Relaxed structures: Im-3m Li(110) on Fm-3m Pt(110)

4 cells of Li(110) on 3 of Pt(110), with [1-10] along [1-1-2]; the film is strained by −1.9% and −1.9% in the plane and +1.2% along its normal. The learned potential PET-MAD placed the film on the substrate, for up to three pairs of terminations. DFT then relaxed up to 6 Å on each side of the interface, with the rest of the substrate held and the rest of the film rigid, and the same atoms of each slab alone.

The interface (Li20Pt27), relaxed in r2SCAN+rVV10:
47
Lattice="2.7828 3.9354 0 -5.5655 3.9354 0 0 0 35.84" pbc="T T F"
Pt -5.555 3.937 7.082
Pt -2.772 3.937 7.082
Pt 0.011 3.937 7.082
Pt -1.384 1.969 8.26
Pt -4.167 5.904 8.26
Pt -1.384 5.904 8.26
Pt -5.562 3.937 9.76
Pt -2.779 3.937 9.76
Pt 0.004 3.937 9.76
Pt -1.389 1.968 11.145
Pt -4.172 5.904 11.145
Pt -1.389 5.904 11.145
Pt 0 0 12.509
Pt -2.783 3.935 12.509
Pt 0 3.935 12.509
Pt -1.388 1.96 13.915
Pt 1.393 1.972 13.922
Pt -1.391 5.911 13.913
Pt -5.558 3.942 15.334
Pt -2.779 3.944 15.289
Pt 0.005 3.932 15.299
Pt -1.372 1.965 16.703
Pt -4.155 5.919 16.733
Pt -1.387 5.912 16.7
Pt -2.778 3.925 18.081
Pt 0.012 3.937 18.121
Pt 0.02 0.052 18.263
Li -1.556 1.972 19.14
Li 1.322 2.105 19.216
Li -1.531 5.796 19.15
Li -3.82 3.867 20.269
Li -0.657 3.829 20.613
Li 2.098 4.243 20.897
Li -2.724 5.613 21.985
Li -2.65 2.34 22.088
Li -1.339 1.445 24.202
Li 1.444 2.428 24.202
Li -4.122 3.412 24.202
Li -1.339 4.396 24.202
Li 0.05 0.46 26.637
Li -2.732 2.428 26.637
Li 0.05 3.412 26.637
Li -2.732 5.38 26.637
Li -1.343 1.452 29.018
Li 1.44 2.436 29.018
Li -4.126 3.42 29.018
Li -1.343 4.404 29.018

The strained slab of Im-3m Li(110) alone (Li20), relaxed in r2SCAN+rVV10:
20
Lattice="2.7828 3.9354 0 -5.5655 3.9354 0 0 0 23.04" pbc="T T F"
Li -1.411 1.466 6.707
Li 1.372 2.45 6.707
Li -4.194 3.434 6.707
Li -1.411 4.418 6.707
Li -0.016 0.477 9.086
Li -2.799 2.444 9.086
Li -0.016 3.428 9.086
Li -2.799 5.396 9.086
Li -1.407 1.458 11.517
Li 1.376 2.442 11.517
Li -4.189 3.426 11.517
Li -1.407 4.409 11.517
Li -0.017 0.474 13.952
Li -2.8 2.441 13.952
Li -0.017 3.425 13.952
Li -2.8 5.393 13.952
Li -1.41 1.466 16.333
Li 1.372 2.45 16.333
Li -4.193 3.433 16.333
Li -1.41 4.417 16.333
